Relaxed structures from a DFT study of interstitial Cl in amorphous InGaZnO4 (cooled at 270 K/ps)

They can include metastable forms and reference structures, such as a clean host or a free molecule. Learned potentials proposed many of the starting structures, and made any amorphous part.

A periodic cell (ClGa24In24O96Zn24, charge -1), relaxed in r2SCAN:
169
Lattice="12.8965 0 0 0 12.8965 0 0 0 12.8965" pbc="T T T"
Ga 8.564 5.618 0.022
O 12.287 7.064 0.03
In 6.304 8.128 0.043
In 8.766 0.253 0.126
O 0.739 0.527 0.098
O 0.631 4.628 0.133
Zn 10.446 7.678 0.114
In 0.436 8.863 0.098
In 0.053 2.516 0.224
O 6.258 2.4 0.265
Zn 5.481 4.333 0.373
Ga 3.144 7.387 0.498
In 3.433 11.011 0.504
O 6.85 5.828 0.629
O 10.549 9.519 0.719
Zn 8.663 9.946 0.727
O 5.204 10.053 0.833
Ga 0.224 11.884 0.841
In 11.902 5.36 1.25
O 9.912 6.044 1.272
O 4.75 7.469 1.315
Zn 3.357 1.857 1.444
O 8.977 1.895 1.373
O 4.393 12.857 1.486
O 11.552 3.328 1.597
O 4.109 3.906 1.634
O 7.432 8.806 1.637
O 1.768 11.243 1.619
In 6.331 11.643 1.627
In 2.166 4.679 1.668
O 1.872 6.765 1.719
O 8.555 11.678 1.668
O 1.488 2.597 1.799
In 7.096 2.281 2.133
O 11.897 11.7 2.155
O 12.857 9.053 2.312
Ga 10.274 2.496 2.526
Zn 6.485 5.895 2.501
Ga 11.143 9.941 2.534
Zn 4.833 9.004 2.611
O 6.83 0.403 2.972
Zn 0.655 7.377 3.134
O 12.083 6.074 3.192
Zn 1.375 10.2 3.158
O 6.678 3.887 3.281
Zn 10.113 6.732 3.311
O 10.53 0.895 3.444
Zn 7.97 8.462 3.417
O 10.039 8.68 3.441
O 3.049 9.212 3.38
O 3.448 1.898 3.503
O 8.091 6.475 3.483
O 5.352 11.058 3.513
O 4.985 5.869 3.696
In 8.754 12.409 3.717
In 4.67 0.16 3.758
In 4.56 3.796 3.837
O 2.158 4.424 3.788
In 1.306 2.286 3.893
O 9.604 3.427 3.962
Ga 11.851 12.571 3.986
O 0.761 0.128 4.061
O 10.644 11.136 4.141
O 5.962 8.535 4.33
O 8.013 10.456 4.33
O 12.318 2.941 4.718
Zn 11.804 4.845 4.702
In 8.213 4.848 4.799
Ga 6.281 10.294 4.927
O 1.264 7.658 5.022
O 5.449 1.7 5.075
Ga 5.495 6.888 5.112
Ga 2.92 8.699 5.089
O 0.829 10.406 5.114
O 10.2 5.842 5.258
O 8.523 0.833 5.382
O 3.377 12.531 5.422
In 10.309 2.01 5.466
In 2.352 5.499 5.532
In 9.717 9.796 5.484
Ga 1.56 12.135 5.49
O 3.771 7.144 5.756
O 11.566 0.302 5.893
Zn 3.693 1.96 5.939
O 3.963 4.036 5.939
Ga 7.025 1.728 6.019
O 1.648 2.182 6.046
O 6.82 6.153 6.103
Ga 0.252 8.866 6.092
O 7.622 3.459 6.226
O 0.288 5.006 6.231
O 11.352 8.598 6.176
O 8.773 8.181 6.398
O 6.075 11.05 6.53
Ga 0.039 3.136 6.585
O 3.257 9.632 6.615
Ga 10.224 7.031 6.686
Zn 4.181 11.348 6.842
O 9.31 11.166 7.027
O 11.043 3.221 7.052
O 1.309 12.402 7.281
Ga 7.511 7.443 7.512
In 11.058 12.064 7.515
O 6.636 0.816 7.57
Zn 6.876 4.703 7.565
O 2.505 5.558 7.648
Zn 3.798 7.962 7.608
Zn 7.53 11.838 7.576
O 8.744 5.907 7.791
O 5.775 8.088 7.752
O 0.706 8.244 7.801
Zn 1.915 1.267 7.906
Ga 3.815 4.18 7.884
O 3.8 2.142 7.963
In 0.525 6.155 8.011
O 11.295 6.567 8.207
O 0.579 2.73 8.438
In 10.176 4.566 8.461
O 5.272 5.064 8.539
O 12.286 10.682 8.554
O 4.167 12.37 8.57
Ga 5.213 1.026 8.68
Ga 1.037 11.446 8.843
O 10.671 0.46 9.11
Cl 7.952 3.252 9.116
O 7.744 8.322 9.226
In 12.074 8.647 9.257
O 3.768 7.771 9.509
O 7.837 11.952 9.5
Ga 5.811 8.482 9.585
O 2.328 10.399 9.588
O 0.941 0.19 9.751
O 3.126 4.052 9.777
Ga 1.327 3.795 9.85
O 0.446 5.359 9.925
In 12.15 1.687 9.965
O 10.913 3.498 10.039
Ga 3.943 11.202 9.96
Ga 9.206 0.024 10.148
O 5.422 10.188 10.213
O 5.498 1.546 10.413
In 4.426 5.901 10.421
Zn 2.362 8.615 10.482
O 10.502 9.106 10.514
Ga 8.778 8.437 10.68
O 0.538 8.158 10.803
Zn 4.186 2.933 10.931
Zn 6.978 11.118 11.017
O 0.945 2.518 11.104
O 5.842 7.374 11.09
O 8.641 1.474 11.231
Zn 7.01 2.913 11.309
In 2.065 0.647 11.441
O 5.462 4.325 11.374
Ga 9.909 2.878 11.473
Zn 0.823 6.186 11.645
O 3.58 12.054 11.574
O 9.764 11.962 11.661
O 9.085 7.008 11.803
Zn 10.962 10.532 11.803
O 7.805 9.527 11.872
O 11.288 1.788 12.003
O 2.869 6.259 11.95
O 8.665 4.006 12.124
O 12.798 10.737 12.31
Zn 5.247 0.771 12.372
O 3.494 1.833 12.368
O 6.762 12.399 12.539
O 2.542 9.035 12.665

A periodic cell (ClGa24In24O96Zn24, charge -1), relaxed in HSE06:
169
Lattice="12.8965 0 0 0 12.8965 0 0 0 12.8965" pbc="T T T"
O 12.309 7.074 0.048
In 6.314 8.123 0.03
In 8.736 0.261 0.138
O 0.711 0.529 0.095
Zn 10.466 7.678 0.115
In 0.458 8.865 0.131
In 0.048 2.523 0.223
O 0.633 4.629 0.151
O 6.264 2.42 0.252
Zn 5.477 4.335 0.363
Ga 3.148 7.382 0.497
In 3.441 11.024 0.513
O 6.86 5.816 0.617
O 10.53 9.514 0.756
Zn 8.641 9.945 0.761
O 5.206 10.078 0.856
Ga 0.239 11.888 0.871
In 11.899 5.351 1.24
O 9.92 6.026 1.239
O 4.76 7.477 1.283
Zn 3.353 1.865 1.448
O 8.968 1.899 1.372
O 4.382 12.876 1.513
O 11.547 3.325 1.596
O 4.093 3.916 1.629
O 7.42 8.768 1.633
O 1.789 11.255 1.633
In 6.303 11.684 1.634
In 2.155 4.67 1.686
O 1.889 6.752 1.72
O 8.518 11.686 1.675
O 1.479 2.596 1.805
In 7.091 2.289 2.118
O 11.916 11.684 2.182
O 12.869 9.049 2.332
Ga 10.269 2.49 2.522
Zn 6.504 5.883 2.491
Zn 4.856 8.992 2.6
Ga 11.148 9.928 2.559
O 6.831 0.428 2.963
Zn 0.659 7.36 3.138
O 12.076 6.066 3.174
Zn 1.407 10.187 3.164
O 6.659 3.874 3.269
Zn 10.101 6.715 3.283
O 10.515 0.882 3.433
Zn 7.965 8.443 3.413
O 10.025 8.665 3.446
O 3.08 9.202 3.391
O 3.443 1.922 3.524
O 8.102 6.449 3.475
O 5.371 11.093 3.53
O 5.002 5.873 3.687
In 8.74 12.406 3.715
In 4.668 0.179 3.767
In 4.55 3.818 3.827
O 2.145 4.439 3.791
In 1.3 2.29 3.894
O 9.588 3.413 3.956
Ga 11.837 12.565 3.991
O 0.742 0.143 4.076
O 10.63 11.125 4.139
O 5.969 8.533 4.329
O 8.016 10.454 4.348
O 12.31 2.926 4.696
Zn 11.792 4.822 4.674
In 8.19 4.829 4.801
Ga 6.28 10.292 4.925
O 1.296 7.657 5.031
O 5.449 1.694 5.073
Ga 5.527 6.871 5.112
Ga 2.964 8.666 5.088
O 0.865 10.418 5.121
O 10.187 5.814 5.248
O 8.516 0.82 5.374
In 10.291 1.995 5.447
O 3.381 12.523 5.411
In 2.345 5.491 5.543
In 9.701 9.797 5.49
Ga 1.567 12.154 5.484
O 3.801 7.117 5.764
O 11.535 0.287 5.891
Zn 3.69 1.984 5.922
O 3.951 4.044 5.929
Ga 7.019 1.715 6.02
O 1.629 2.204 6.04
O 11.41 8.617 6.044
O 6.864 6.145 6.076
Ga 0.305 8.887 6.087
O 7.608 3.445 6.222
O 0.271 5.006 6.206
O 8.876 8.133 6.471
Ga 0.013 3.144 6.567
Ga 10.396 7.087 6.558
O 3.269 9.606 6.614
O 6.074 10.989 6.551
Zn 4.185 11.343 6.836
O 11.015 3.203 7.013
O 9.323 11.148 7.038
O 1.324 12.431 7.27
O 6.589 0.767 7.538
In 11.039 12.084 7.525
Zn 6.871 4.682 7.612
O 2.447 5.526 7.642
Ga 7.589 7.391 7.566
Zn 3.876 7.966 7.605
Zn 7.521 11.808 7.598
O 5.842 8.028 7.783
O 0.607 8.22 7.815
Zn 1.898 1.306 7.898
O 3.787 2.143 7.948
Ga 3.782 4.176 7.883
O 8.512 5.799 8.039
In 0.466 6.131 8.004
O 11.232 6.429 8.084
O 0.551 2.756 8.432
In 10.099 4.546 8.391
O 5.236 5.045 8.536
O 12.316 10.737 8.547
O 4.159 12.355 8.575
Ga 5.191 1.019 8.665
Ga 1.07 11.5 8.836
O 10.691 0.445 9.139
Cl 7.932 3.053 9.069
O 7.787 8.411 9.233
In 12.166 8.783 9.35
O 3.787 7.775 9.504
O 7.863 11.957 9.517
Ga 5.867 8.499 9.588
O 2.316 10.406 9.588
O 0.965 0.231 9.745
Ga 1.308 3.812 9.846
O 3.101 4.052 9.771
O 0.431 5.377 9.928
In 12.143 1.724 9.955
O 10.866 3.495 9.968
Ga 3.934 11.202 9.97
Ga 9.222 0.03 10.176
O 5.419 10.194 10.216
O 5.46 1.545 10.394
In 4.441 5.916 10.397
Zn 2.41 8.615 10.514
O 10.542 9.126 10.546
Ga 8.806 8.47 10.69
O 0.576 8.185 10.841
Zn 4.168 2.943 10.922
Zn 6.982 11.123 11.022
O 0.938 2.534 11.102
O 5.864 7.383 11.08
O 8.65 1.467 11.259
Zn 7.006 2.955 11.272
Ga 9.894 2.892 11.422
O 5.439 4.337 11.363
In 2.048 0.657 11.456
O 3.538 12.042 11.582
Zn 0.833 6.19 11.65
O 9.768 11.983 11.7
O 9.094 7.039 11.806
O 2.876 6.299 11.92
O 7.816 9.541 11.887
Zn 10.949 10.549 11.879
O 11.299 1.853 11.971
O 8.66 4.035 12.06
Zn 5.256 0.806 12.345
O 3.485 1.828 12.363
O 12.795 10.724 12.362
O 6.744 12.413 12.546
O 2.549 9.042 12.698
Ga 8.566 5.629 12.884
